Relaxed surfaces of TaN (P-6m2)

Miller indices refer to the conventional cell with roughly a = 2.9 Å, c = 2.9 Å. A slab's termination, or an adsorbate's site, needn't be the most stable one. Unless it was free, the lattice is the bulk crystal's, which may come from another functional.

A (10-10) slab (6 N and 6 Ta atoms), relaxed in PBEsol with the first 4 atoms held:
12
Lattice="2.8708 0 0 0 2.924 0 0 0 28.4053" pbc="T T F"
Ta 0 0 12.514
N 1.435 1.462 13.359
Ta 0 1.462 15.047
N 1.435 0 15.891
Ta 0 0 7.445
N 1.435 1.462 8.308
Ta 0 1.462 9.971
N 1.435 0 10.822
Ta 0 0 17.59
N 1.435 1.462 18.422
Ta 0 1.462 20.174
N 1.435 0 20.764

A (30-31) slab (15 N and 15 Ta atoms), relaxed in PBEsol with the first 12 atoms held:
30
Lattice="2.924 0 0 1.462 8.977 0 0 0 26.6421" pbc="T T F"
N 2.924 0.425 11.094
Ta 1.462 4.794 11.499
N 2.924 3.179 11.904
Ta 1.462 7.548 12.309
N 2.924 5.933 12.714
Ta 2.924 1.326 13.119
N 2.924 8.687 13.524
Ta 2.924 4.08 13.928
N 1.462 2.465 14.333
Ta 2.924 6.834 14.738
N 1.462 5.219 15.143
Ta 1.462 0.611 15.548
Ta 1.462 8.842 7.577
N 2.924 7.426 7.943
Ta 2.924 2.719 8.265
N 1.462 1.119 8.674
Ta 2.924 5.536 9.003
N 1.462 3.907 9.463
Ta 2.924 8.267 9.914
N 1.462 6.627 10.283
Ta 1.462 2.048 10.681
N 1.462 7.963 15.951
Ta 1.462 3.376 16.331
N 2.924 1.758 16.734
Ta 1.462 6.111 17.233
N 2.924 4.452 17.552
Ta 1.462 8.854 18.013
N 2.924 7.304 18.195
Ta 2.924 2.633 18.689
N 1.462 1.138 18.95

A (20-21) slab (13 N and 13 Ta atoms), relaxed in PBEsol with the first 10 atoms held:
26
Lattice="2.924 0 0 1.462 6.2752 0 0 0 28.9946" pbc="T T F"
Ta 1.462 4.232 12.084
N 2.924 2.578 12.277
Ta 2.924 0.583 13.242
N 2.924 5.204 13.435
Ta 2.924 3.21 14.401
N 1.462 1.556 14.594
Ta 2.924 5.836 15.559
N 1.462 4.182 15.752
Ta 1.462 2.188 16.718
N 2.924 0.534 16.911
Ta 1.462 6.14 7.547
N 2.924 4.677 7.741
Ta 2.924 2.66 8.547
N 1.462 0.995 8.777
Ta 2.924 5.27 9.794
N 1.462 3.59 9.949
Ta 1.462 1.619 10.905
N 1.462 6.247 11.131
Ta 1.462 4.805 17.892
N 2.924 3.163 18.092
Ta 2.924 1.169 19.013
N 2.924 5.78 19.216
Ta 2.924 3.758 20.273
N 1.462 2.082 20.361
Ta 1.462 0.134 21.268
N 1.462 4.876 21.333

A (11-20) slab (22 N and 22 Ta atoms), relaxed in PBEsol with the first 24 atoms held:
44
Lattice="2.8708 0 0 0 10.129 0 0 0 30.9819" pbc="T T F"
N 1.435 0.844 11.836
Ta 0 2.532 11.836
N 1.435 5.909 11.836
Ta 0 7.597 11.836
Ta 0 0 13.298
N 1.435 3.376 13.298
Ta 0 5.064 13.298
N 1.435 8.441 13.298
N 1.435 0.844 14.76
Ta 0 2.532 14.76
N 1.435 5.909 14.76
Ta 0 7.597 14.76
Ta 0 0 16.222
N 1.435 3.376 16.222
Ta 0 5.064 16.222
N 1.435 8.441 16.222
N 1.435 0.844 17.684
Ta 0 2.532 17.684
N 1.435 5.909 17.684
Ta 0 7.597 17.684
Ta 0 0 19.146
N 1.435 3.376 19.146
Ta 0 5.064 19.146
N 1.435 8.441 19.146
N 1.435 8.61 7.621
Ta 0 10.087 7.601
Ta 0 2.477 8.919
Ta 0 7.582 8.89
N 1.435 0.84 8.992
N 1.435 6.037 9.055
N 1.435 3.375 10.348
Ta 0 5.105 10.302
N 1.435 8.441 10.392
Ta 0 10.124 10.41
N 1.435 0.845 20.589
Ta 0 2.527 20.572
N 1.435 5.908 20.635
Ta 0 7.638 20.68
N 1.435 8.57 21.928
N 1.435 3.373 21.99
Ta 0 5.01 22.063
Ta 0 10.116 22.091
N 1.435 1.016 23.36
Ta 0 2.492 23.381
